Relaxed surfaces of WSiCu6Se8 (F-43m)

Miller indices refer to the conventional cell with roughly a = 11.0 Å. A slab's termination, or an adsorbate's site, needn't be the most stable one. Unless it was free, the lattice is the bulk crystal's, which may come from another functional.

A (110) slab (18 Cu, 24 Se, 3 Si and 3 W atoms), relaxed in r2SCAN+rVV10:
48
Lattice="7.7929 0 0 0 11.0209 0 0 0 26.4516" pbc="T T F"
Se 3.896 9.286 7.243
Se 0 9.653 7.347
Cu 2.132 10.603 7.836
Cu 5.661 10.603 7.836
Se 2.009 6.908 9.213
Se 5.784 6.908 9.213
W 0 0.066 9.269
Se 1.99 1.458 9.277
Se 5.803 1.458 9.277
Si 3.896 8.192 9.337
Cu 0 8.27 9.324
Cu 0 2.61 9.86
Cu 1.947 0.063 11.231
Cu 5.845 0.063 11.231
Cu 2.016 5.679 11.237
Cu 5.777 5.679 11.237
Se 0 9.708 11.22
Se 3.896 9.668 11.194
Se 3.896 4.207 11.265
Se 0 4.287 11.404
Se 1.897 1.458 13.226
Se 5.896 1.458 13.226
Si 0 2.827 13.226
Cu 3.896 2.837 13.226
W 3.896 5.582 13.226
Se 1.955 6.997 13.226
Se 5.838 6.997 13.226
Cu 3.896 8.36 13.226
Se 0 4.287 15.048
Cu 1.947 0.063 15.22
Cu 5.845 0.063 15.22
Se 3.896 4.207 15.187
Cu 2.016 5.679 15.214
Cu 5.777 5.679 15.214
Se 0 9.708 15.231
Se 3.896 9.668 15.257
Cu 0 2.61 16.591
Si 3.896 8.192 17.115
Cu 0 8.27 17.127
W 0 0.066 17.183
Se 1.99 1.458 17.174
Se 5.803 1.458 17.174
Se 2.009 6.908 17.239
Se 5.784 6.908 17.239
Cu 2.132 10.603 18.616
Cu 5.661 10.603 18.616
Se 0 9.653 19.104
Se 3.896 9.286 19.209

A (331) slab (30 Cu, 40 Se, 5 Si and 5 W atoms), relaxed in r2SCAN+rVV10 with the first 33 atoms held:
80
Lattice="7.7929 0 0 3.8965 16.9843 0 0 0 28.9665" pbc="T T F"
W 3.896 8.045 11.786
Cu 3.896 5.375 12.416
Si 7.793 5.363 12.419
Cu 5.853 13.858 12.427
Cu 9.733 13.858 12.427
Se 1.903 4.054 12.727
Se 5.89 4.054 12.727
Se 7.793 12.505 12.726
Se 3.896 12.494 12.786
Cu 1.957 8.49 13.675
Cu 5.836 8.49 13.675
Cu 7.793 16.973 13.685
Se 3.896 7.146 14.011
Se 7.793 7.11 13.962
Se 5.834 15.651 13.997
Se 9.752 15.651 13.997
W 7.793 14.303 14.315
Si 3.896 11.621 14.947
Cu 7.793 11.632 14.944
Cu 1.94 3.131 14.955
Cu 5.853 3.131 14.955
Se 3.896 1.767 15.314
Se 7.793 1.778 15.254
Se 5.8 10.311 15.256
Se 9.786 10.311 15.256
Cu 7.793 6.246 16.214
Cu 5.853 14.748 16.203
Cu 9.733 14.748 16.203
Se 1.959 4.924 16.525
Se 5.834 4.924 16.525
Se 3.896 13.367 16.491
Se 7.793 13.404 16.54
W 7.793 3.576 16.843
Se 7.793 16.412 7.644
Se 3.896 16.766 7.714
Cu 2.123 0.833 7.91
Cu 5.669 0.834 7.911
Se 2.006 2.989 8.873
Se 5.789 2.99 8.873
Cu 7.794 4.214 8.997
W 7.793 1.644 9.217
Cu 3.897 15.939 9.982
Si 7.793 15.882 9.96
Se 7.793 6.203 10.093
Se 3.896 6.197 10.169
Se 5.909 14.605 10.153
Se 9.678 14.605 10.153
Cu 1.908 7.409 10.258
Cu 5.884 7.408 10.257
Cu 1.945 2.191 11.143
Cu 5.848 2.191 11.143
Se 3.897 0.784 11.397
Se 7.793 0.835 11.459
Se 5.901 9.404 11.459
Se 9.685 9.405 11.46
Cu 3.897 10.601 11.584
Si 3.897 0.821 17.487
Cu 7.793 0.815 17.45
Cu 5.836 9.353 17.513
Cu 9.751 9.353 17.513
Se 3.897 7.997 17.813
Se 7.793 8.001 17.841
Se 5.916 16.514 17.842
Se 9.67 16.514 17.842
Cu 3.897 12.099 18.376
Cu 2.016 3.902 18.711
Cu 5.777 3.902 18.711
Se 7.793 2.619 19.014
Se 3.897 2.461 19.078
Se 5.894 11.1 19.158
Se 9.692 11.099 19.157
W 3.897 9.743 19.446
Si 7.793 6.897 19.973
Cu 3.897 6.967 19.964
Se 1.885 5.678 20.34
Se 5.909 5.678 20.34
Cu 6.023 9.569 20.96
Cu 9.563 9.57 20.96
Se 3.897 8.724 21.613
Se 7.793 8.406 21.798

A (221) slab (36 Cu, 48 Se, 6 Si and 6 W atoms), relaxed in r2SCAN+rVV10 with the first 47 atoms held:
96
Lattice="7.7929 0 0 0 23.3788 0 0 0 28.0621" pbc="T T F"
Se 0 1.945 11.508
Se 0 13.627 11.487
Se 3.896 13.623 11.548
Si 0 6.494 11.954
Cu 3.896 6.505 11.95
Cu 0 18.172 11.958
Se 1.903 5.225 12.403
Se 5.89 5.225 12.403
Se 1.959 16.892 12.411
Se 5.834 16.892 12.411
Cu 1.957 9.738 12.865
Cu 5.836 9.738 12.865
W 0 15.586 12.873
Cu 1.957 21.433 12.88
Cu 5.836 21.433 12.88
Se 0 8.397 13.3
Se 3.896 8.439 13.345
Se 3.896 20.121 13.324
Se 0 20.117 13.385
Cu 3.896 1.288 13.795
Cu 0 12.999 13.787
Si 3.896 12.988 13.791
Se 1.937 0.007 14.247
Se 5.856 0.007 14.247
Se 1.993 11.719 14.24
Se 5.8 11.719 14.24
Cu 1.94 4.549 14.717
Cu 5.853 4.549 14.717
Cu 1.94 16.232 14.701
Cu 5.853 16.232 14.701
W 3.896 22.08 14.709
Se 3.896 14.892 15.137
Se 0 3.236 15.161
Se 3.896 3.232 15.221
Se 0 14.933 15.182
Cu 0 7.782 15.632
Si 0 19.482 15.628
Cu 3.896 19.494 15.624
Se 1.959 6.502 16.084
Se 5.834 6.502 16.084
Se 1.903 18.213 16.076
Se 5.89 18.213 16.076
W 0 5.195 16.546
Cu 1.957 22.727 16.538
Cu 5.836 22.727 16.538
Cu 1.957 11.043 16.554
Cu 5.836 11.043 16.554
Se 3.896 0.102 7.833
Se 0 0.447 7.906
Cu 2.117 1.518 7.956
Cu 5.676 1.518 7.956
Se 2.008 3.764 8.675
Se 5.785 3.764 8.675
Cu 0 4.992 8.664
W 0 2.472 9.18
Se 0 7.079 9.555
Se 3.896 7.065 9.614
Cu 1.911 8.287 9.588
Cu 5.882 8.287 9.588
Si 3.896 23.196 10.2
Cu 0 23.276 10.259
Se 1.88 10.411 10.549
Se 5.913 10.411 10.549
Cu 3.896 11.591 10.542
Se 2.012 21.962 10.54
Se 5.781 21.962 10.54
Cu 1.959 3.214 11.016
Cu 5.834 3.214 11.016
W 3.896 9.071 11.034
Se 3.896 1.847 11.435
Cu 1.99 14.818 11.41
Cu 5.803 14.818 11.41
Se 0 9.728 17.03
Se 3.896 9.718 17.009
Se 0 21.31 16.974
Se 3.896 21.426 17.011
Cu 3.896 13.865 17.17
Cu 0 2.501 17.449
Si 3.896 2.535 17.478
Se 2.027 1.287 17.973
Se 5.766 1.287 17.973
Se 1.895 12.941 18.029
Se 5.898 12.941 18.029
Cu 2.015 5.711 18.364
Cu 5.777 5.711 18.364
W 3.896 11.622 18.451
Se 0 4.468 18.806
Se 3.896 4.339 18.898
Si 0 8.856 19.276
Cu 3.896 8.91 19.254
Se 1.882 7.682 19.764
Se 5.911 7.682 19.764
Cu 1.774 11.614 19.985
Cu 6.019 11.614 19.985
Se 3.896 10.828 20.709
Se 0 10.549 20.936

A (111) slab (12 Cu, 16 Se, 2 Si and 2 W atoms), relaxed in r2SCAN+rVV10 with the first 15 atoms held:
32
Lattice="7.7929 0 0 -3.8965 6.7489 0 0 0 25.0865" pbc="T T F"
Si 3.896 2.25 10.545
Cu 0 2.259 10.538
Cu -1.94 5.619 10.538
Cu 1.94 5.619 10.538
Se 1.993 1.151 11.322
Se 5.8 1.151 11.322
Se 3.896 4.447 11.322
Se 0 4.499 11.354
Cu 1.957 1.13 13.733
Cu 5.836 1.13 13.733
Cu 3.896 4.49 13.733
Se -1.937 3.381 14.517
Se 1.937 3.381 14.517
Se 0 6.736 14.517
Se 0 0 14.576
Cu 3.896 0.017 7.749
Cu 1.963 3.366 7.749
Cu 5.83 3.366 7.749
Se 0 2.176 8.133
Se 3.896 2.25 8.066
Se -2.012 5.661 8.133
Se 2.012 5.661 8.133
W 0 4.499 8.957
W 3.896 2.25 15.304
Si 0 0 16.944
Cu -1.913 3.395 16.938
Cu 1.913 3.395 16.938
Cu 0 6.708 16.938
Se 3.896 2.25 17.683
Se 0 2.155 17.752
Se -2.03 5.671 17.752
Se 2.03 5.671 17.752
